Relaxed structures: P3121 GaPO4(10-10) on I4122 CdAs2(110)

1 cell of GaPO4(10-10) on 2 of CdAs2(110), with [1-210] along [001]; the film is strained by +2.5% and −2.9% in the plane and +0.4% along its normal. The learned potential PET-MAD placed the film on the substrate, for up to three pairs of terminations. DFT then relaxed up to 6 Å on each side of the interface, with the rest of the substrate held and the rest of the film rigid, and the same atoms of each slab alone.

The interface (32 As, 16 Cd, 15 Ga, 60 O and 15 P atoms), relaxed in r2SCAN+rVV10:
138
Lattice="4.7008 0 0 0 11.3092 0 0 0 60.48" pbc="T T F"
Cd 0.021 11.258 7.302
As 0.635 4.64 8.641
As 4.064 6.673 8.637
As 1.862 1.122 8.769
As 2.836 10.188 8.783
Cd 3.63 2.998 9.817
Cd 1.07 8.304 9.824
As 0.577 1.075 10.845
As 1.734 4.602 10.81
As 2.966 6.702 10.811
As 4.131 10.235 10.855
Cd 2.35 0 12.59
Cd 0 5.655 12.59
As 4.113 1.071 14.346
As 2.938 4.583 14.346
As 1.763 6.726 14.346
As 0.588 10.238 14.346
Cd 1.175 2.827 15.417
Cd 3.526 8.482 15.417
As 2.938 1.071 16.488
As 4.113 4.583 16.488
As 0.588 6.726 16.488
As 1.763 10.238 16.488
Cd 0 0 18.244
Cd 2.35 5.655 18.244
As 1.763 1.071 20
As 0.588 4.583 20
As 4.113 6.726 20
As 2.938 10.238 20
Cd 3.526 2.827 21.072
Cd 1.175 8.482 21.072
As 0.588 1.071 22.143
As 1.763 4.583 22.143
As 2.938 6.726 22.143
As 4.113 10.238 22.143
Cd 0.007 5.719 23.874
Cd 2.36 11.29 23.912
As 2.896 4.619 25.566
As 1.744 6.77 25.602
As 4.19 1.013 25.689
As 0.668 10.179 25.725
Cd 1.09 2.961 26.66
Cd 3.505 8.511 26.824
As 2.687 0.952 27.601
As 4.065 4.647 27.7
As 0.594 6.743 27.758
As 1.72 10.1 27.951
O 3.825 1.105 29.093
Cd 2.154 5.304 29.427
P 3.272 1.467 30.508
O 1.772 1.679 30.477
Ga 0.951 3.451 30.668
O 3.984 2.679 31.087
O 3.587 0.235 31.435
O 3.177 5.604 31.453
O 1.523 3.89 32.486
P 2.358 5.184 32.635
O 1.43 6.364 33.037
Ga 3.032 0.321 33.124
O 1.338 0.98 33.317
O 3.299 4.861 33.876
O 3.275 10.086 33.998
O 3.905 1.719 34.325
O 3.753 7.67 34.419
P 0.73 1.409 34.649
Ga 0.719 6.955 34.56
Ga 2.992 3.436 34.906
P 3.04 8.903 34.956
O 1.558 8.54 35.09
O 1.354 2.667 35.234
O 0.853 0.233 35.607
O 0.765 5.541 35.748
O 3.554 9.319 36.349
O 3.668 3.894 36.547
P 4.538 5.112 36.894
Ga 4.532 10.769 36.894
O 3.666 6.329 37.243
O 3.559 0.912 37.439
O 0.737 4.681 38.056
O 0.831 10.095 38.259
O 1.544 1.734 38.61
O 1.34 7.635 38.629
P 3.01 1.334 38.804
Ga 3.025 6.984 38.815
Ga 0.678 3.24 39.185
P 0.657 8.891 39.196
O 3.693 2.588 39.376
O 3.89 8.491 39.389
O 3.181 0.125 39.736
O 3.087 5.542 39.943
O 1.203 9.319 40.561
O 1.318 3.894 40.759
P 2.187 5.112 41.106
Ga 2.182 10.769 41.106
O 1.316 6.329 41.455
O 1.208 0.912 41.65
O 3.088 4.681 42.268
O 3.182 10.095 42.471
O 3.894 1.734 42.821
O 3.691 7.635 42.84
P 0.66 1.334 43.016
Ga 0.674 6.984 43.027
Ga 3.029 3.24 43.396
P 3.008 8.891 43.408
O 1.343 2.588 43.587
O 1.54 8.491 43.6
O 0.83 0.125 43.948
O 0.736 5.542 44.154
O 3.554 9.319 44.772
O 3.668 3.894 44.97
P 4.538 5.112 45.317
Ga 4.532 10.769 45.317
O 3.666 6.329 45.666
O 3.559 0.912 45.862
O 0.746 4.698 46.485
O 0.808 10.022 46.67
O 1.291 7.566 46.945
O 1.55 1.723 47.065
P 3.019 1.336 47.241
Ga 2.932 6.789 47.268
P 0.657 8.802 47.565
Ga 0.715 3.272 47.666
O 3.752 2.545 47.803
O 3.839 8.499 47.877
O 3.181 0.133 48.185
O 3.196 5.416 48.359
O 1.276 9.142 48.931
Ga 2.929 9.944 49.118
O 1.457 3.803 49.2
P 2.326 5.012 49.636
O 1.314 6.241 49.68
O 3.113 4.804 50.846
O 3.442 10.065 50.792
Ga 0.89 7.322 51.004
O 3.856 7.643 51.112
O 1.762 8.551 51.911
P 3.283 8.912 51.886
O 3.872 9.269 53.162

The strained slab of P3121 GaPO4(10-10) alone (15 Ga, 60 O and 15 P atoms), relaxed in r2SCAN+rVV10:
90
Lattice="4.7008 0 0 0 11.3092 0 0 0 38.4" pbc="T T F"
O 3.996 1.107 7.188
O 1.833 1.729 8.41
P 3.355 1.368 8.458
O 3.909 2.58 9.345
Ga 0.942 2.939 9.319
O 3.478 0.158 9.498
O 3.167 5.41 9.466
O 1.385 3.99 10.67
P 2.387 5.225 10.685
O 1.518 6.441 11.103
Ga 2.994 0.314 11.177
O 1.334 1.104 11.379
O 3.267 4.851 11.968
O 3.25 10.133 12.125
O 3.897 1.751 12.435
O 3.811 7.715 12.499
Ga 0.771 6.979 12.63
P 0.718 1.451 12.744
Ga 2.994 3.459 13.035
P 3.078 8.924 13.061
O 1.608 8.534 13.232
O 1.353 2.689 13.363
O 0.87 0.236 13.646
O 0.806 5.564 13.83
O 3.609 9.346 14.444
O 3.724 3.921 14.643
P 4.593 5.139 14.989
Ga 4.587 10.796 14.989
O 3.722 6.356 15.339
O 3.614 0.939 15.534
O 0.793 4.708 16.152
O 0.887 10.122 16.354
O 1.599 1.761 16.705
O 1.396 7.662 16.724
P 3.066 1.361 16.9
Ga 3.08 7.01 16.911
Ga 0.734 3.267 17.28
P 0.713 8.918 17.292
O 3.749 2.615 17.471
O 3.946 8.518 17.484
O 3.236 0.152 17.831
O 3.142 5.569 18.038
O 1.259 9.346 18.656
O 1.373 3.921 18.854
P 2.243 5.139 19.201
Ga 2.237 10.796 19.201
O 1.371 6.356 19.55
O 1.264 0.939 19.746
O 3.143 4.708 20.363
O 3.237 10.122 20.566
O 3.95 1.761 20.916
O 3.746 7.662 20.936
P 0.715 1.361 21.111
Ga 0.73 7.01 21.122
Ga 3.084 3.267 21.491
P 3.063 8.918 21.503
O 1.399 2.615 21.682
O 1.595 8.518 21.696
O 0.886 0.152 22.043
O 0.792 5.569 22.25
O 3.609 9.346 22.867
O 3.724 3.921 23.066
P 4.593 5.139 23.413
Ga 4.587 10.796 23.412
O 3.722 6.356 23.762
O 3.614 0.939 23.957
O 0.801 4.725 24.58
O 0.864 10.049 24.766
O 1.347 7.592 25.04
O 1.605 1.75 25.16
P 3.074 1.363 25.337
Ga 2.987 6.816 25.364
P 0.713 8.829 25.66
Ga 0.77 3.299 25.762
O 3.808 2.572 25.898
O 3.894 8.526 25.972
O 3.237 0.16 26.28
O 3.252 5.442 26.455
O 1.332 9.169 27.027
Ga 2.985 9.971 27.214
O 1.513 3.83 27.295
P 2.381 5.039 27.731
O 1.369 6.268 27.775
O 3.168 4.831 28.941
O 3.498 10.092 28.887
Ga 0.946 7.349 29.099
O 3.912 7.67 29.207
O 1.818 8.578 30.006
P 3.339 8.939 29.981
O 3.928 9.296 31.257
